Relaxed surfaces of CaZrSr3O6 (R-3c)

Miller indices refer to the conventional cell with roughly a = 9.9 Å, c = 11.8 Å. A slab's termination, or an adsorbate's site, needn't be the most stable one. Unless it was free, the lattice is the bulk crystal's, which may come from another functional.

A (11-20) slab (6 Ca, 36 O, 18 Sr and 6 Zr atoms), relaxed in r2SCAN:
66
Lattice="6.9533 0 0 -0.3464 9.704 0 0 0 28.8933" pbc="T T F"
Sr 0.844 0.708 7.943
Sr 2.459 4.144 7.943
O 0.285 6.074 7.873
O 2.672 8.482 7.873
Sr 4.955 7.278 8.269
O 3.036 1.877 8.556
O 0.267 2.975 8.556
O 5.618 0.064 8.826
O 4.638 4.788 8.826
Ca 5.128 2.426 9.44
Zr 6.692 4.86 9.382
Ca 1.478 7.278 9.421
Zr 3.218 9.696 9.382
O 1.767 5.004 10.117
O 1.19 9.552 10.117
O 6.338 6.658 10.473
O 3.572 7.898 10.473
Sr 1.652 2.426 10.943
O 4.116 1.123 11.119
O 6.141 3.729 11.119
Sr 4 5.538 11.278
Sr 5.91 9.018 11.278
Sr 0.51 5.554 12.636
Sr 2.447 9.002 12.636
O 0.528 1.181 12.778
O 2.775 3.671 12.778
Sr 5.128 2.426 12.999
O 2.907 6.645 13.409
O 0.05 7.911 13.409
O 5.298 5.029 13.801
O 4.612 9.527 13.801
Zr 0 0 14.447
Zr 3.303 4.852 14.447
Ca 4.955 7.278 14.434
Ca 1.652 2.426 14.459
O 1.995 0.177 15.092
O 1.308 4.675 15.092
O 6.557 1.793 15.484
O 3.7 3.059 15.484
Sr 1.478 7.278 15.895
O 3.832 6.033 16.115
O 6.078 8.523 16.115
Sr 4.16 0.702 16.257
Sr 6.097 4.15 16.257
Sr 0.697 0.686 17.616
Sr 2.607 4.166 17.616
O 0.466 5.975 17.774
O 2.491 8.581 17.774
Sr 4.955 7.278 17.95
O 3.034 1.806 18.42
O 0.269 3.046 18.42
O 5.416 0.152 18.776
O 4.84 4.7 18.776
Zr 3.388 0.008 19.511
Ca 5.128 2.426 19.472
Zr -0.085 4.844 19.511
Ca 1.478 7.278 19.454
O 1.968 4.916 20.068
O 0.989 9.64 20.068
O 6.34 6.729 20.338
O 3.571 7.827 20.338
Sr 1.652 2.426 20.624
Sr 4.147 5.56 20.95
Sr 5.763 8.996 20.95
O 3.935 1.222 21.021
O 6.322 3.63 21.021

A (10-11) slab (4 Ca, 24 O, 12 Sr and 4 Zr atoms), relaxed in r2SCAN with the first 16 atoms held:
44
Lattice="6.9533 0 0 -0.1732 6.9511 0 0 0 28.5579" pbc="T T F"
O 3.665 2.826 11.704
Sr 1.305 3.872 12.444
O 4.436 6.943 12.6
O 0.189 1.656 12.844
Zr 6.434 6.596 13.177
O 5.898 4.585 13.509
O 1.478 6.249 13.753
Sr 4.782 2.369 13.909
O 2.422 3.415 14.649
Ca 1.305 1.338 14.914
Sr 3.665 5.819 14.914
O 6.21 0.17 15.179
Sr 0.188 4.788 15.918
O 3.354 1.044 16.075
O 4.954 3.617 16.319
Zr 2.957 3.032 16.651
O 2.279 3.858 7.846
Ca 1.144 1.72 8.035
Sr 4.059 6.097 8.252
O 6.482 0.22 8.358
O 3.212 1.199 9.018
Sr 0.414 5.052 9.117
O 5.079 3.959 9.339
Zr 3.143 3.236 9.567
O 1.065 2.689 10.092
O 2.754 5.236 10.329
Sr 5.912 1.494 10.503
O -0.127 6.088 11.214
Sr 2.402 0.473 11.462
Ca 4.733 4.882 11.496
O 0.955 2.438 17.008
O 2.549 5.028 17.147
Sr 5.731 1.23 17.338
O 6.662 5.959 18.039
Sr 2.347 0.216 18.436
Ca 4.501 4.827 18.427
O 3.412 2.701 18.716
Sr 1.066 3.528 19.37
O 4.451 6.928 19.421
O 0.033 1.382 20.012
Zr 6.486 6.282 20.009
O 5.741 4.335 20.258
O 1.386 5.732 20.301
Sr 4.796 2.154 20.593

A (21-31) slab (8 Ca, 48 O, 24 Sr and 8 Zr atoms), relaxed in r2SCAN with the first 40 atoms held:
88
Lattice="6.9533 0 0 -0.5196 15.3835 0 0 0 29.5539" pbc="T T F"
Ca 1.305 8.256 12.014
O 4.954 10.924 12.239
O 6.072 4.316 12.434
O 2.56 12.586 12.416
Sr 2.076 15.051 12.468
O 6.21 7.334 12.778
Zr 2.957 10.552 12.799
O -0.296 13.77 12.82
Sr 3.838 6.052 13.13
O 0.362 1.404 13.164
O 3.354 8.518 13.183
O 0.96 10.18 13.36
Ca 4.609 12.847 13.584
O 4.263 15.192 13.698
Sr 4.955 2.52 13.792
O 2.595 3.788 13.98
Sr 5.726 9.316 14.246
Zr 6.26 15.143 14.369
Sr 0.361 5.586 14.492
O 3.492 11.114 14.759
Sr 1.132 12.382 14.946
O 1.304 15.093 15.04
Ca 1.478 2.055 15.154
O 5.128 4.722 15.379
O 2.734 6.384 15.555
Sr 2.249 8.85 15.608
O 5.725 13.498 15.574
O 6.383 1.132 15.918
Zr 3.13 4.35 15.939
O -0.123 7.568 15.96
O 3.527 2.316 16.323
O 0.015 10.586 16.304
Sr 3.492 15.234 16.27
O 1.133 3.978 16.5
Ca 4.782 6.646 16.724
O 4.436 8.99 16.838
Sr 4.609 11.702 16.932
O 2.249 12.97 17.12
Sr 5.899 3.114 17.386
Zr 6.434 8.941 17.509
O 2.229 0.836 7.81
Sr 0.528 2.471 8.422
Ca 0.779 14.522 8.943
O 5.304 1.67 9.16
Zr 3.322 1.258 9.429
O 2.817 3.354 9.435
Sr 2.32 5.688 9.529
O 0.071 4.499 9.735
O 6.096 13.261 9.851
O 2.862 14.566 9.986
O 0.082 7.673 10.168
Sr 3.86 12.412 10.16
O 1.206 0.98 10.308
Ca 4.898 3.569 10.444
O 4.475 6.097 10.637
O 2.639 10.083 10.812
Sr 4.817 8.596 10.903
Zr 6.549 5.94 11.128
Sr 6.016 0.17 11.152
Sr 0.246 11.867 11.465
O 3.853 1.797 11.577
Sr 1.498 3.105 11.787
O 1.627 5.921 11.86
Sr 0.036 14.798 17.623
O 3.599 4.996 17.949
Sr 1.187 6.104 18.036
O 1.514 8.773 18.134
Ca 1.108 11.248 18.346
O 4.8 13.894 18.505
O 2.964 0.152 18.707
Sr 2.642 2.607 18.74
O 5.697 7.295 18.703
O 0.254 1.541 18.833
O 5.961 10.414 18.944
Zr 2.746 13.523 19.134
Sr 3.735 9.153 19.171
O 3.226 11.445 19.295
O 0.218 4.519 19.599
O 0.721 13.252 19.667
O 4.923 2.827 19.807
Sr 4.97 5.243 19.927
Ca 4.987 0.451 20.006
Sr 5.439 12.444 20.32
Zr 0.042 2.57 20.514
O 1.937 2.33 21.031
O 3.428 14.03 20.976
Sr 1.252 15.373 21.324
O 6.513 0.9 21.539

A (12-32) slab (8 Ca, 48 O, 24 Sr and 8 Zr atoms), relaxed in r2SCAN:
88
Lattice="9.7101 0 0 -0.2481 12.1405 0 0 0 26.8064" pbc="T T F"
Ca 6.748 7.159 7.693
O 7.864 9.205 7.914
O 8.897 6.343 7.981
Sr -0.087 10.96 8.115
O 4.934 6.108 8.282
O 1.176 8.919 8.309
Sr 1.904 5.788 8.563
O 0.747 3.65 8.847
Sr 5.311 3.858 8.855
O 7.515 2.957 8.995
Zr 9.2 8.021 8.997
O 1.406 0.728 9.219
Zr 9.232 1.996 9.177
O 8.29 0.155 9.468
Sr 3.485 12.061 9.754
Sr 6.786 10.119 9.935
O 4.248 9.556 10.031
O 7.368 7.441 10.07
Sr 8.513 5.042 10.179
Ca 2.04 2.794 10.428
O 0.746 6.973 10.435
Ca 1.904 9.024 10.436
O 4.305 2.199 10.497
O 3.185 4.896 10.507
O 9.299 9.695 10.496
Sr 5.04 6.922 10.633
O 9.467 2.287 11.125
O 6.135 4.538 11.076
Sr 6.814 1.685 11.353
O 5.361 11.722 11.623
Sr 0.055 11.834 11.585
O 2.436 11.077 11.697
Zr 4.316 3.869 11.958
Zr 4.24 9.93 12.066
Sr 8.427 8.129 12.347
O 3.073 8.27 12.441
O 6.069 9.002 12.38
Sr 1.857 6.084 12.484
O 2.549 3.125 12.734
O 9.043 5.232 12.717
O 4.423 5.509 13.196
Sr 3.681 0.812 13.301
O 5.487 2.796 13.332
Ca 6.756 4.83 13.287
O 8.085 0.868 13.474
Sr 0.181 2.853 13.505
Ca 6.569 10.975 13.52
O 8.901 10.296 13.611
O 1.314 0.539 14.072
O 4.282 10.573 14.09
Sr 1.758 9.721 14.323
O 7.256 6.803 14.426
O 0.542 7.535 14.365
Sr 4.898 7.676 14.46
Zr 9.085 5.875 14.741
Zr 9.009 11.936 14.849
O 1.179 4.728 15.109
Sr 3.56 3.971 15.222
O 7.964 4.083 15.183
Sr 6.759 1.98 15.454
O 4.106 1.377 15.682
O 7.19 11.266 15.731
Sr 8.285 8.883 16.173
O 9.268 1.466 16.309
O 4.026 6.11 16.31
O 0.429 10.909 16.299
Ca 1.823 0.87 16.378
Ca 1.71 6.781 16.371
O 2.869 8.832 16.372
Sr 4.812 10.763 16.627
O 5.957 8.364 16.737
O 9.077 6.249 16.776
Sr 6.539 5.686 16.872
Sr 0.13 3.744 17.052
O 5.283 3.509 17.338
Zr 4.341 1.668 17.629
O 2.456 2.937 17.588
O 6.058 0.708 17.811
Zr 4.125 7.784 17.809
O 3.116 0.015 17.959
Sr 8.014 11.947 17.952
Sr 1.711 10.017 18.243
O 2.438 6.885 18.498
O 8.391 9.697 18.524
Sr 3.701 4.845 18.691
O 4.427 9.462 18.826
O 5.461 6.6 18.893
Ca 6.576 8.646 19.114
